Relaxed point defects in CuLiAs2K4 (C2/m)

Each is one defect in a periodic cell, named by the atoms that it adds and removes. Nearby atoms may have rearranged, and its site needn't be the most stable one. Unless it was free, the lattice is the bulk crystal's, which may come from another functional.

One As vacancy (As11Cu6K24Li6, charge -3), loosely relaxed in r2SCAN:
47
Lattice="0 10.0286 0 0.2849 0 -11.7368 -11.7762 5.0143 0.1704" pbc="T T T"
Cu -3.695 5.004 -11.657
Cu -7.552 10.035 -11.586
K -2.497 1.691 -10.306
As -1.825 5.077 -10.292
K -2.454 8.422 -10.31
K -6.44 3.299 -10.152
As -5.65 10.046 -10.208
K -6.313 6.746 -10.15
K -10.427 8.286 -10.149
K -10.399 11.625 -10.088
Li -11.321 4.932 -9.027
Li -3.679 4.996 -8.676
Li -7.692 9.916 -8.696
K -0.871 3.296 -7.321
K -0.845 6.753 -7.338
K -4.794 8.352 -7.264
As -1.624 10.065 -7.332
K -4.831 11.723 -7.285
As -5.601 5.023 -7.118
K -8.745 6.635 -7.102
As -9.637 9.879 -7.051
K -8.705 13.171 -6.974
Cu -11.558 4.984 -5.75
Cu -3.731 5.015 -5.745
Cu -7.741 9.98 -5.735
K -2.757 1.711 -4.487
K -2.735 8.336 -4.482
As -5.812 10.057 -4.442
As -1.882 5.024 -4.348
K -6.68 6.75 -4.324
K -6.652 3.343 -4.247
As -9.758 4.989 -4.225
K -10.628 8.286 -4.227
K -10.627 11.712 -4.225
Li -0.009 10.052 -2.958
Li -7.79 10.069 -2.939
Li -3.845 5.045 -2.819
As -2.097 10.009 -1.627
K -1.08 3.277 -1.373
K -1.045 6.803 -1.367
K -5.043 8.367 -1.372
K -5.06 11.722 -1.363
As -5.849 5.022 -1.329
As -9.649 10.129 -1.328
K -8.955 6.791 -1.225
K -9.088 13.472 -1.148
Cu -0.257 0.151 -0.102

One As vacancy (As11Cu6K24Li6, charge -1, atomic moments summing to 0.9 μB), loosely relaxed in r2SCAN:
47
Lattice="0 10.0286 0 0.2849 0 -11.7368 -11.7762 5.0143 0.1704" pbc="T T T"
Cu -3.684 5.015 -11.664
Cu -7.555 10.038 -11.613
K -2.513 1.673 -10.29
As -1.823 5.028 -10.294
K -2.493 8.381 -10.295
K -6.415 3.319 -10.163
K -6.354 6.759 -10.163
As -5.684 10.06 -10.217
K -10.45 8.324 -10.132
K -10.442 11.676 -10.125
Li -11.391 4.964 -8.947
Li -3.685 5.016 -8.682
Li -7.676 9.993 -8.689
K -0.877 3.312 -7.32
K -0.864 6.739 -7.33
As -1.6 10.048 -7.329
K -4.809 11.727 -7.253
As -5.628 5.026 -7.154
K -4.806 8.362 -7.249
K -8.732 6.716 -7.051
As -9.615 9.98 -7.094
K -8.721 13.26 -7.004
Cu -3.763 5.015 -5.773
Cu -11.56 5.007 -5.724
Cu -7.734 10.013 -5.748
K -2.733 1.694 -4.463
K -2.741 8.337 -4.464
As -1.914 5.019 -4.38
As -5.842 10.047 -4.412
K -6.628 3.34 -4.28
K -6.646 6.719 -4.298
As -9.745 5.002 -4.237
K -10.63 8.312 -4.242
K -10.629 11.712 -4.247
Li 0.015 10.022 -2.978
Li -7.792 10.041 -2.875
Li -3.856 5.022 -2.824
As -2.026 10.017 -1.578
K -1.069 3.278 -1.383
K -1.071 6.75 -1.392
K -5.01 8.364 -1.374
K -5.003 11.721 -1.378
As -5.845 5.024 -1.311
As -9.69 10.045 -1.292
K -8.975 6.715 -1.244
K -8.993 13.372 -1.249
Cu -0.227 10.093 -0.066

One As vacancy (As11Cu6K24Li6, charge -2, atomic moments summing to 0.4 μB), loosely relaxed in r2SCAN:
47
Lattice="0 10.0286 0 0.2849 0 -11.7368 -11.7762 5.0143 0.1704" pbc="T T T"
Cu -3.685 5.002 -11.671
Cu -7.548 10.036 -11.609
K -2.485 1.646 -10.305
As -1.828 5.017 -10.293
K -2.495 8.373 -10.295
K -6.4 3.332 -10.158
K -6.336 6.764 -10.158
As -5.678 10.071 -10.208
K -10.409 8.305 -10.128
K -10.44 11.673 -10.125
Li -11.361 4.954 -8.984
Li -3.677 4.992 -8.672
Li -7.682 9.992 -8.684
K -0.848 3.278 -7.329
K -0.872 6.732 -7.341
K -4.802 8.355 -7.253
As -1.628 10.025 -7.317
K -4.813 11.724 -7.267
As -5.608 5.026 -7.13
As -9.628 10.016 -7.084
K -8.713 6.758 -7.035
K -8.735 13.305 -7.02
Cu -3.74 5.003 -5.754
Cu -7.739 10.038 -5.751
Cu -11.566 5.011 -5.735
K -2.746 1.709 -4.479
K -2.743 8.341 -4.465
As -1.886 5.024 -4.366
As -5.839 10.048 -4.423
K -6.652 3.333 -4.277
K -6.651 6.723 -4.293
As -9.754 5.018 -4.232
K -10.619 8.327 -4.234
K -10.635 11.743 -4.241
Li -0.001 10.027 -2.967
Li -7.79 10.041 -2.892
Li -3.843 5.022 -2.832
As -2.08 10.037 -1.613
K -1.063 3.261 -1.376
K -1.076 6.773 -1.375
K -5.033 8.384 -1.379
K -5.027 11.741 -1.373
As -5.84 5.04 -1.333
As -9.672 10.044 -1.302
K -8.98 6.699 -1.23
K -9.019 13.38 -1.2
Cu -0.26 9.949 -0.084

One interstitial As atom (As13Cu6K24Li6, charge +1), loosely relaxed in r2SCAN:
49
Lattice="0 10.0286 0 0.2849 0 -11.7368 -11.7762 5.0143 0.1704" pbc="T T T"
Cu 0.219 10.053 -11.565
As -5.715 9.981 -10.355
K -2.646 1.715 -10.29
K -6.571 3.266 -10.271
As -1.866 5.036 -10.264
As -9.627 5.05 -10.223
K -10.516 8.346 -10.211
K -2.619 8.316 -10.225
K -10.505 11.717 -10.162
K -6.452 6.625 -10.132
Li 0.204 0.023 -8.776
Li -7.677 10.055 -8.813
Li -3.781 5.008 -8.676
As -1.796 9.991 -7.388
K -0.953 3.279 -7.339
K -0.943 6.666 -7.297
K -5.02 8.397 -7.348
As -5.786 5.024 -7.185
K -8.878 6.779 -7.203
As -9.576 10.07 -7.211
K -4.87 11.757 -7.213
K -8.85 13.399 -7.172
Cu -3.895 4.947 -5.845
Cu -7.747 10.038 -5.787
Cu -0.067 10.037 -5.8
K -3.049 8.1 -4.744
As -2.018 4.888 -4.5
K -2.684 1.514 -4.409
K -6.742 6.692 -4.359
As -5.909 9.993 -4.37
K -6.653 3.266 -4.332
K -10.687 8.429 -4.311
K -10.586 11.628 -4.314
As -9.967 5.198 -4.131
As -0.362 9.105 -3.433
Li -3.921 4.958 -2.96
Li -7.837 10.029 -2.837
Li -11.108 5.849 -1.861
K -1.097 6.734 -1.47
As -1.719 10.179 -1.461
K -1.232 3.534 -1.449
As -5.787 4.973 -1.368
K -4.861 8.315 -1.434
K -5.059 11.727 -1.447
K -9.066 13.327 -1.377
As -9.79 9.991 -1.304
K -8.437 6.962 -1.162
Cu -7.894 10.038 0.047
Cu -3.967 5.012 0.052

One interstitial As atom (As13Cu6K24Li6, charge +3), loosely relaxed in r2SCAN:
49
Lattice="0 10.0286 0 0.2849 0 -11.7368 -11.7762 5.0143 0.1704" pbc="T T T"
Cu -3.602 5.006 -11.613
Cu -7.592 10.103 -11.621
K -2.641 1.72 -10.299
As -1.772 5.034 -10.309
As -9.611 5.092 -10.307
K -2.64 8.411 -10.279
K -6.556 3.354 -10.197
K -6.486 6.807 -10.199
As -5.783 10.086 -10.208
K -10.438 11.781 -10.181
K -10.28 8.437 -10.05
Li 0.206 0.052 -8.94
Li -3.683 5.06 -8.72
Li -7.671 10.083 -8.582
K -0.94 3.315 -7.349
As -5.666 5.048 -7.261
K -8.898 6.698 -7.27
K -0.916 6.759 -7.327
As -1.68 10.059 -7.322
K -4.852 11.735 -7.276
K -4.844 8.4 -7.196
K -8.818 13.359 -7.19
As -9.666 10.045 -7.086
Cu -7.778 10.128 -5.759
Cu -11.631 5.044 -5.745
Cu -4.02 5.042 -5.7
K -6.992 6.988 -4.567
K -2.619 8.535 -4.452
K -2.802 1.642 -4.44
K -6.676 3.438 -4.381
As -5.896 10.192 -4.426
As -9.815 5.103 -4.327
K -10.654 8.376 -4.265
K -10.537 11.807 -4.273
As -2.093 4.925 -4.229
As -4.152 6.018 -3.438
Li 0.058 0.043 -2.935
Li -7.824 10.124 -2.905
Li -3.249 4.09 -2.089
As -5.534 5.036 -1.54
K -4.992 8.471 -1.473
K -8.796 6.752 -1.375
K -1.124 6.788 -1.405
As -1.906 10.12 -1.414
K -5.173 11.62 -1.356
K -9.002 13.361 -1.371
As -9.682 10.051 -1.306
K -0.582 3.13 -1.168
Cu -0.016 0.023 -0.063

One interstitial As atom (As13Cu6K24Li6, charge -1), loosely relaxed in r2SCAN:
49
Lattice="0 10.0286 0 0.2849 0 -11.7368 -11.7762 5.0143 0.1704" pbc="T T T"
Cu -10.812 14.576 -11.026
K -2.696 1.92 -10.453
K -2.449 8.672 -10.512
As -1.865 5.282 -10.38
K -6.496 6.653 -10.261
K -10.547 7.99 -10.261
As -5.756 9.996 -10.26
K -6.268 3.291 -10.21
K -10.359 11.456 -10.15
As -9.084 4.635 -9.653
Li -3.693 5.18 -8.74
Li -7.722 9.886 -8.748
Li -11.39 4.955 -8.547
K -1.002 3.461 -7.412
K -0.83 6.879 -7.418
K -4.841 8.315 -7.419
As -1.733 10.192 -7.403
K -4.882 11.656 -7.356
As -5.588 4.971 -7.181
As -9.702 9.788 -7.241
K -8.728 6.55 -7.069
K -8.598 13.032 -6.992
Cu -7.839 9.867 -5.884
Cu 0.074 10.017 -5.931
Cu -3.734 5.109 -5.84
K -2.866 8.379 -4.711
K -2.916 1.898 -4.645
As -1.877 5.171 -4.482
As -5.978 10.051 -4.549
K -6.696 6.724 -4.38
K -6.668 3.379 -4.329
As -9.875 4.832 -4.332
K -10.744 8.152 -4.328
K -10.604 11.57 -4.316
Li -0.185 10.083 -3.061
Li -3.861 5.144 -2.961
Li -7.892 9.929 -3.003
As -2.577 10.068 -2.033
K -1.207 3.729 -1.552
K -1.025 7.142 -1.485
K -5.299 11.677 -1.506
As -5.836 4.983 -1.445
K -9.135 6.515 -1.36
K -5.229 8.286 -1.407
As -9.712 9.907 -1.349
K -8.897 13.238 -1.261
As -0.652 0.763 -0.698
Cu -3.992 5.15 -0.036
Cu -7.883 9.93 0.061

One interstitial As atom (As13Cu6K24Li6, charge -3), relaxed in r2SCAN:
49
Lattice="0 10.0286 0 0.2849 0 -11.7368 -11.7762 5.0143 0.1704" pbc="T T T"
Cu -3.651 5.013 -11.672
Cu -7.488 10.009 -11.544
Cu -11.401 14.979 -11.501
As -1.762 4.965 -10.352
K -10.365 8.23 -10.271
K -10.368 11.661 -10.263
K -2.527 1.637 -10.175
As -9.5 4.938 -10.202
K -2.587 8.281 -10.186
K -6.559 6.835 -10.084
As -5.666 10.093 -10.089
K -6.506 3.344 -10.046
Li -3.679 5.086 -8.835
Li -11.452 14.892 -8.669
Li -7.554 10.076 -8.231
As -10.01 9.933 -7.602
K -0.902 3.305 -7.283
K -0.978 6.659 -7.302
As -1.617 10.013 -7.316
As -5.498 5.231 -7.217
K -4.545 11.978 -7.156
K -8.863 6.399 -7.108
K -4.817 8.602 -7.052
K -8.737 13.029 -7.025
Cu -8.657 9.175 -5.874
Cu -3.705 5.118 -5.754
Cu -11.602 14.81 -5.687
As -6.981 10.684 -5.605
K -6.49 7.045 -4.418
K -10.414 11.323 -4.361
K -2.373 1.621 -4.309
K -6.474 3.51 -4.264
As -1.893 4.941 -4.312
K -2.467 8.277 -4.341
As -9.867 4.63 -4.177
K -10.73 7.914 -4.007
As -5.164 10.22 -3.957
Li -7.684 9.863 -3.247
Li -3.859 5.066 -2.813
Li -11.628 14.802 -2.528
K -1.032 3.311 -1.355
K -8.771 6.611 -1.415
K -0.953 6.677 -1.431
As -5.804 5.074 -1.273
As -9.551 9.904 -1.305
K -8.739 13.152 -1.34
K -4.972 8.384 -1.226
As -1.811 10.009 -1.245
K -4.907 11.811 -1.153

One interstitial As atom (As13Cu6K24Li6, charge +2, atomic moments summing to 0.5 μB), loosely relaxed in r2SCAN:
49
Lattice="0 10.0286 0 0.2849 0 -11.7368 -11.7762 5.0143 0.1704" pbc="T T T"
Cu 0.256 0.013 -11.623
As -5.715 9.986 -10.354
K -2.659 1.729 -10.285
K -6.541 3.273 -10.258
As -1.872 5.038 -10.266
As -9.648 5.052 -10.211
K -2.624 8.297 -10.244
K -10.513 8.356 -10.204
K -10.503 11.69 -10.165
K -6.426 6.623 -10.128
Li -7.681 10.046 -8.818
Li 0.213 10.022 -8.785
Li -3.782 5.01 -8.669
K -5.037 8.398 -7.352
K -0.961 3.327 -7.343
K -0.941 6.658 -7.302
As -1.756 10.007 -7.321
As -5.781 5.034 -7.172
K -8.844 6.775 -7.226
As -9.575 10.046 -7.207
K -4.909 11.763 -7.232
K -8.805 13.353 -7.19
Cu -3.889 4.946 -5.837
Cu -7.746 10.028 -5.793
Cu -0.123 10.051 -5.766
K -3.094 8.068 -4.7
As -2.008 4.9 -4.492
K -2.769 1.59 -4.425
As -5.907 10.006 -4.386
K -6.638 3.276 -4.327
K -6.723 6.71 -4.346
K -10.684 8.435 -4.316
K -10.574 11.578 -4.331
As -10.011 5.152 -4.097
As -0.354 9.154 -3.48
Li -3.922 4.956 -2.95
Li -7.833 10.026 -2.848
Li -11.112 5.95 -1.888
K -1.096 6.705 -1.474
As -1.673 10.132 -1.535
K -1.245 3.539 -1.438
As -5.8 4.974 -1.374
K -4.892 8.307 -1.428
K -5.083 11.722 -1.443
As -9.79 9.989 -1.314
K -8.999 13.312 -1.32
K -8.423 6.967 -1.113
Cu -7.892 10.041 0.043
Cu -3.98 5.007 0.051

One interstitial As atom (As13Cu6K24Li6, charge -2, atomic moments summing to 0.5 μB), loosely relaxed in r2SCAN:
49
Lattice="0 10.0286 0 0.2849 0 -11.7368 -11.7762 5.0143 0.1704" pbc="T T T"
Cu -7.491 10.003 -11.564
Cu -11.378 14.939 -11.491
As -1.789 4.959 -10.35
K -10.403 8.181 -10.293
K -10.366 11.612 -10.258
K -2.506 1.621 -10.19
As -9.491 4.886 -10.176
K -2.582 8.288 -10.178
K -6.482 3.368 -10.076
K -6.568 6.831 -10.089
As -5.688 10.111 -10.082
Li -3.704 5.111 -8.826
Li -11.446 14.901 -8.649
Li -7.581 10.035 -8.273
As -10.058 9.849 -7.605
K -0.989 3.297 -7.3
K -0.982 6.643 -7.299
As -1.615 9.992 -7.299
As -5.525 5.203 -7.195
K -4.538 11.942 -7.182
K -8.867 6.438 -7.133
K -4.821 8.578 -7.037
K -8.694 13.018 -7.043
Cu -8.61 9.268 -5.938
Cu -3.715 5.099 -5.756
Cu -11.587 14.853 -5.68
As -6.928 10.698 -5.539
K -6.552 7.014 -4.395
K -10.415 11.403 -4.352
K -2.396 1.611 -4.299
As -1.896 4.948 -4.321
K -2.454 8.275 -4.339
K -6.45 3.53 -4.249
As -9.819 4.718 -4.211
K -10.74 8.016 -4.099
As -5.152 10.131 -3.896
Li -7.66 9.913 -3.175
Li -3.855 5.066 -2.809
Li -11.601 14.837 -2.558
K -1.045 3.318 -1.374
K -8.792 6.6 -1.389
K -0.953 6.674 -1.416
As -5.812 5.074 -1.279
As -9.563 9.892 -1.32
K -8.735 13.159 -1.334
K -4.946 8.366 -1.18
As -1.774 10.003 -1.249
K -4.886 11.81 -1.151
Cu -3.946 5.03 0.057

One interstitial Cu atom (As12Cu7K24Li6, charge +1), loosely relaxed in r2SCAN:
49
Lattice="0 10.0286 0 0.2849 0 -11.7368 -11.7762 5.0143 0.1704" pbc="T T T"
Cu -3.819 5.242 -11.551
As -1.821 4.995 -10.46
K -2.63 1.701 -10.313
K -6.518 3.397 -10.268
As -9.656 5.156 -10.268
K -2.611 8.396 -10.283
K -6.568 6.811 -10.19
As -5.737 10.094 -10.227
K -10.459 11.845 -10.208
K -10.416 8.487 -10.066
Li 0.193 0.078 -8.862
Li -3.707 5.063 -8.805
Li -7.677 10.133 -8.675
K -1.025 3.345 -7.281
As -5.632 5.096 -7.276
K -0.971 6.749 -7.272
K -4.854 8.437 -7.286
As -1.726 10.048 -7.286
K -4.862 11.791 -7.278
K -8.822 6.784 -7.228
As -9.664 10.122 -7.172
K -8.801 13.441 -7.211
Cu 0.116 0.07 -5.888
Cu -3.876 5.059 -5.763
Cu -7.788 10.119 -5.808
K -6.73 6.831 -4.481
As -5.913 10.105 -4.454
K -2.824 1.7 -4.388
K -6.655 3.408 -4.388
K -10.595 8.437 -4.372
K -2.828 8.366 -4.41
As -9.802 5.138 -4.323
K -10.571 11.835 -4.285
As -2.05 4.998 -4.24
Cu -4.136 5.298 -3.2
Li 0.007 10.047 -3.003
Li -7.82 10.096 -2.912
Li -3.057 4.084 -1.559
As -5.729 5.042 -1.468
K -1.078 6.784 -1.471
K -0.397 3.043 -1.424
K -8.753 6.799 -1.381
K -4.958 8.358 -1.434
As -1.929 10.113 -1.435
K -5.182 11.627 -1.429
K -8.949 13.459 -1.371
As -9.666 10.164 -1.311
Cu -0.046 0.051 -0.055
Cu -7.851 10.108 0.107

As in place of one K atom (As13Cu6K23Li6, charge +2), relaxed in r2SCAN:
48
Lattice="0 10.0286 0 0.2849 0 -11.7368 -11.7762 5.0143 0.1704" pbc="T T T"
Cu -7.627 9.712 -11.381
As -9.725 8.419 -10.627
As -9.671 5.899 -10.471
As -1.973 5.129 -10.29
K -2.625 1.742 -10.248
K -6.389 6.67 -10.218
K -2.619 8.39 -10.213
As -5.715 9.988 -10.185
K -6.402 3.264 -10.148
K -10.669 11.354 -9.944
Li 0.214 0.296 -8.981
Li -7.791 9.937 -8.696
Li -3.734 4.964 -8.596
K -0.645 3.391 -7.623
As -1.652 10.073 -7.366
As -5.721 4.992 -7.182
K -0.993 6.758 -7.204
K -8.783 6.942 -7.22
K -4.834 8.325 -7.193
K -4.888 11.702 -7.151
K -8.797 13.51 -7.141
As -9.532 10.257 -6.947
Cu -11.612 5.035 -5.773
Cu -3.831 5.016 -5.81
Cu -7.693 10.051 -5.6
K -2.635 1.77 -4.473
As -1.969 5.064 -4.433
K -6.609 6.643 -4.412
K -2.723 8.397 -4.402
K -6.715 3.26 -4.324
As -9.807 5.026 -4.328
K -10.738 8.315 -4.31
As -5.833 9.974 -4.245
K -10.657 11.764 -4.225
Li 0.042 10.019 -2.96
Li -3.891 4.914 -2.877
Li -7.768 9.881 -2.714
K -8.707 6.648 -1.64
K -1.176 6.606 -1.431
K -4.895 8.173 -1.357
As -1.886 9.913 -1.38
K -4.935 11.597 -1.389
As -5.871 4.835 -1.347
K -9.005 13.337 -1.182
K -1.004 3.221 -1.148
As -9.769 9.738 -1.095
Cu -0.003 0.202 -0.159
Cu -4.018 4.895 0.01

As in place of one K atom (As13Cu6K23Li6, charge -2), loosely relaxed in r2SCAN:
48
Lattice="0 10.0286 0 0.2849 0 -11.7368 -11.7762 5.0143 0.1704" pbc="T T T"
K -2.364 1.817 -10.282
As -1.984 5.189 -10.284
K -6.524 3.343 -10.217
As -9.814 4.365 -10.243
K -6.894 6.803 -10.189
K -2.574 8.495 -10.245
As -5.728 10.087 -10.198
As -10.579 6.85 -10.093
K -10.349 10.121 -10.088
Li 0.169 0.1 -8.793
Li -3.842 5.135 -8.711
Li -7.577 10.09 -8.525
K -0.685 3.276 -7.554
K -0.796 6.781 -7.441
K -8.937 6.797 -7.262
As -5.785 5.08 -7.204
K -4.807 8.358 -7.215
As -1.777 10.017 -7.208
K -4.754 11.808 -7.244
K -8.863 13.385 -7.193
As -9.462 10.132 -6.899
Cu 0.089 0.038 -5.846
Cu -3.868 5.077 -5.85
Cu -7.555 10.13 -5.652
As -1.967 5.058 -4.522
K -2.669 1.762 -4.395
K -6.689 3.367 -4.37
As -9.826 5.112 -4.3
K -6.773 6.818 -4.333
K -2.711 8.347 -4.347
As -5.655 10.109 -4.349
K -10.666 8.422 -4.241
K -10.703 11.821 -4.236
Li -7.668 10.117 -2.957
Li 0.019 0.067 -2.931
Li -3.819 5.099 -2.831
As -1.946 10.115 -1.469
As -9.568 10.156 -1.484
As -5.894 5.102 -1.388
K -8.864 13.393 -1.393
K -4.991 8.383 -1.321
K -4.943 11.812 -1.342
K -0.87 3.385 -1.173
K -9.125 6.824 -1.164
K -0.72 7.011 -1.012
Cu -0.086 0.178 -0.033
Cu -4.072 5.143 0.036
Cu -7.772 10.135 0.002

As in place of one K atom (As13Cu6K23Li6, charge -4), loosely relaxed in r2SCAN:
48
Lattice="0 10.0286 0 0.2849 0 -11.7368 -11.7762 5.0143 0.1704" pbc="T T T"
Cu -11.42 5.085 -11.41
K -2.268 1.735 -10.266
As -2.178 5.092 -10.335
K -2.264 8.446 -10.28
K -6.78 3.389 -10.206
K -6.868 6.98 -10.206
K -10.255 10.118 -10.153
As -5.695 10.183 -10.217
As -10.444 6.966 -10.085
As -10.534 13.198 -10.139
Li -11.414 5.084 -8.772
Li -3.941 5.128 -8.704
Li -7.585 10.183 -8.554
K -0.549 3.303 -7.754
K -0.583 6.879 -7.732
K -4.724 8.41 -7.264
K -4.692 11.902 -7.263
K -8.931 13.413 -7.281
As -5.856 5.136 -7.17
K -8.911 6.875 -7.222
As -1.723 10.111 -7.227
As -9.371 10.132 -6.81
Cu 0.116 0.093 -5.854
Cu -3.922 5.133 -5.829
Cu -7.438 10.15 -5.651
As -2.013 5.128 -4.519
K -2.598 1.821 -4.385
K -2.619 8.419 -4.386
As -5.525 10.158 -4.365
K -6.787 3.372 -4.343
As -9.811 5.127 -4.292
K -6.787 6.897 -4.334
K -10.729 8.436 -4.253
K -10.71 11.844 -4.263
Li -7.578 10.139 -3.048
Li 0.059 0.091 -2.902
Li -3.876 5.134 -2.793
As -9.471 10.102 -1.628
As -1.868 10.125 -1.463
As -6.043 5.135 -1.426
K -4.915 8.417 -1.304
K -4.881 11.89 -1.306
K -9.118 6.838 -1.219
K -9.094 13.363 -1.18
K -0.725 3.288 -0.983
K -0.766 6.903 -1.042
Cu -7.707 10.149 -0.086
Cu -4.266 5.123 0.042

As in place of one K atom (As13Cu6K23Li6, charge +1, atomic moments summing to 0.6 μB), loosely relaxed in r2SCAN:
48
Lattice="0 10.0286 0 0.2849 0 -11.7368 -11.7762 5.0143 0.1704" pbc="T T T"
Cu -7.572 9.752 -11.428
As -9.577 8.324 -10.623
As -9.652 5.784 -10.45
As -1.997 5.146 -10.28
K -2.66 1.764 -10.236
K -6.423 3.3 -10.163
K -6.413 6.689 -10.23
K -2.604 8.401 -10.215
As -5.679 10.021 -10.183
K -10.682 11.284 -9.953
Li 0.204 0.27 -8.99
Li -7.808 9.9 -8.753
Li -3.774 5.005 -8.623
K -0.655 3.399 -7.65
As -1.654 10.091 -7.354
As -5.737 4.979 -7.181
K -1.003 6.77 -7.22
K -8.798 6.934 -7.23
K -4.838 8.312 -7.198
K -4.919 11.691 -7.163
K -8.814 13.507 -7.158
As -9.527 10.252 -6.958
Cu -3.838 5.016 -5.811
Cu -11.611 5.054 -5.762
Cu -7.706 10.066 -5.589
K -2.64 1.792 -4.469
As -1.966 5.081 -4.437
K -6.614 6.63 -4.401
K -2.726 8.417 -4.401
K -6.722 3.242 -4.327
As -9.805 5.031 -4.319
K -10.739 8.322 -4.302
As -5.829 9.959 -4.252
K -10.652 11.768 -4.236
Li 0.045 10.031 -2.951
Li -3.882 4.908 -2.869
Li -7.747 9.888 -2.698
K -8.707 6.644 -1.641
As -5.878 4.852 -1.374
K -1.196 6.61 -1.433
K -4.903 8.179 -1.353
As -1.889 9.933 -1.387
K -4.942 11.622 -1.389
K -8.999 13.323 -1.185
As -9.747 9.747 -1.086
K -0.93 3.205 -1.025
Cu -0.026 0.164 -0.113
Cu -4.052 4.95 0.022

As in place of one K atom (As13Cu6K23Li6, charge -1, atomic moments summing to 0.5 μB), relaxed in r2SCAN:
48
Lattice="0 10.0286 0 0.2849 0 -11.7368 -11.7762 5.0143 0.1704" pbc="T T T"
As -1.958 5.161 -10.286
K -2.445 1.812 -10.224
K -6.503 3.351 -10.223
As -9.79 4.437 -10.238
K -6.789 6.819 -10.192
K -2.62 8.454 -10.213
As -5.715 10.1 -10.219
As -10.594 6.822 -10.11
K -10.363 10.158 -10.091
Li 0.16 0.085 -8.762
Li -3.825 5.124 -8.705
Li -7.564 10.095 -8.548
K -0.709 3.289 -7.519
K -0.818 6.766 -7.413
As -5.778 5.08 -7.207
K -8.908 6.791 -7.217
K -4.828 8.366 -7.202
As -1.778 10.016 -7.203
K -4.774 11.809 -7.232
K -8.846 13.36 -7.175
As -9.456 10.096 -6.93
Cu 0.093 0.035 -5.845
Cu -3.867 5.081 -5.842
Cu -7.559 10.111 -5.656
As -1.971 5.064 -4.493
K -2.68 1.775 -4.418
K -6.668 3.377 -4.37
K -2.726 8.349 -4.365
As -9.816 5.104 -4.301
K -6.75 6.81 -4.328
As -5.662 10.115 -4.338
K -10.679 11.802 -4.26
K -10.656 8.427 -4.246
Li 0.027 0.081 -2.97
Li -7.684 10.121 -2.95
Li -3.838 5.103 -2.83
As -9.588 10.167 -1.467
As -5.891 5.111 -1.372
As -1.916 10.111 -1.439
K -4.951 11.825 -1.356
K -8.848 13.401 -1.403
K -5.009 8.392 -1.335
K -0.884 3.422 -1.21
K -9.063 6.845 -1.184
K -0.798 6.925 -1.105
Cu -0.123 0.18 -0.042
Cu -4.057 5.14 0.039
Cu -7.775 10.146 0.002

As in place of one K atom (As13Cu6K23Li6, charge -3, atomic moments summing to 0.6 μB), loosely relaxed in r2SCAN:
48
Lattice="0 10.0286 0 0.2849 0 -11.7368 -11.7762 5.0143 0.1704" pbc="T T T"
Cu -11.481 5.096 -11.463
K -2.347 1.732 -10.267
As -2.082 5.087 -10.318
K -2.323 8.433 -10.272
K -6.767 3.39 -10.197
K -6.795 6.954 -10.209
As -5.699 10.179 -10.222
As -10.4 6.823 -10.129
K -10.311 10.119 -10.142
As -10.447 13.367 -10.142
Li -11.507 5.094 -8.677
Li -3.887 5.124 -8.707
Li -7.569 10.173 -8.549
K -0.589 3.302 -7.7
K -0.614 6.894 -7.668
K -4.74 8.419 -7.256
K -4.713 11.898 -7.252
As -5.828 5.137 -7.197
K -8.887 6.856 -7.213
As -1.739 10.121 -7.213
K -8.897 13.414 -7.234
As -9.406 10.125 -6.865
Cu 0.11 0.097 -5.847
Cu -3.903 5.131 -5.841
Cu -7.485 10.146 -5.661
As -1.997 5.125 -4.525
K -2.632 1.822 -4.38
K -2.652 8.409 -4.386
As -5.578 10.16 -4.366
K -6.754 3.389 -4.342
As -9.813 5.124 -4.292
K -6.752 6.88 -4.341
K -10.72 8.436 -4.261
K -10.705 11.837 -4.264
Li -7.616 10.141 -3.02
Li 0.045 0.091 -2.917
Li -3.852 5.128 -2.802
As -9.511 10.11 -1.578
As -1.892 10.113 -1.465
As -5.988 5.136 -1.395
K -9.048 6.857 -1.281
K -4.93 8.428 -1.324
K -4.91 11.882 -1.322
K -9.045 13.384 -1.234
K -0.759 6.909 -1.062
K -0.741 3.277 -1.035
Cu -7.726 10.153 -0.064
Cu -4.176 5.121 0.039

As in place of one Li atom (As13Cu6K24Li5, charge -2), relaxed in r2SCAN:
48
Lattice="0 10.0286 0 0.2849 0 -11.7368 -11.7762 5.0143 0.1704" pbc="T T T"
Cu -11.398 5.017 -11.472
As -9.255 5.016 -10.463
As -1.796 5.023 -10.3
K -6.41 3.325 -10.227
K -6.4 6.691 -10.229
As -5.722 10.028 -10.244
K -2.42 1.605 -10.111
K -10.485 8.148 -10.094
K -2.429 8.437 -10.119
K -10.494 11.907 -10.1
As 0.212 10.027 -8.795
Li -3.661 5.019 -8.696
Li -7.692 10.023 -8.741
K -0.862 3.136 -7.334
K -8.925 6.604 -7.319
K -0.871 6.895 -7.341
K -8.933 13.438 -7.326
As -5.63 5.014 -7.192
K -4.954 8.35 -7.206
K -4.945 11.717 -7.21
As -9.557 10.018 -7.136
As -2.099 10.025 -6.972
Cu 0.048 10.025 -5.968
Cu -3.756 5.011 -5.812
Cu -7.741 10.028 -5.702
As -1.864 5.014 -4.459
K -6.718 3.318 -4.399
As -9.809 5.01 -4.374
K -6.717 6.703 -4.396
K -2.789 1.708 -4.286
K -10.602 8.314 -4.299
K -2.793 8.316 -4.29
As -5.91 10.029 -4.27
K -10.604 11.735 -4.308
Li -3.809 5.013 -2.956
Li 0.068 10.028 -2.94
Li -7.828 10.03 -2.743
K -1.033 3.307 -1.393
As -5.729 5.014 -1.429
K -8.848 6.726 -1.409
K -1.036 6.729 -1.4
K -8.852 13.336 -1.413
K -4.921 8.339 -1.303
As -1.827 10.032 -1.327
K -4.918 11.726 -1.299
As -9.774 10.029 -1.239
Cu -3.897 5.015 0.003
Cu -7.882 10.032 0.113
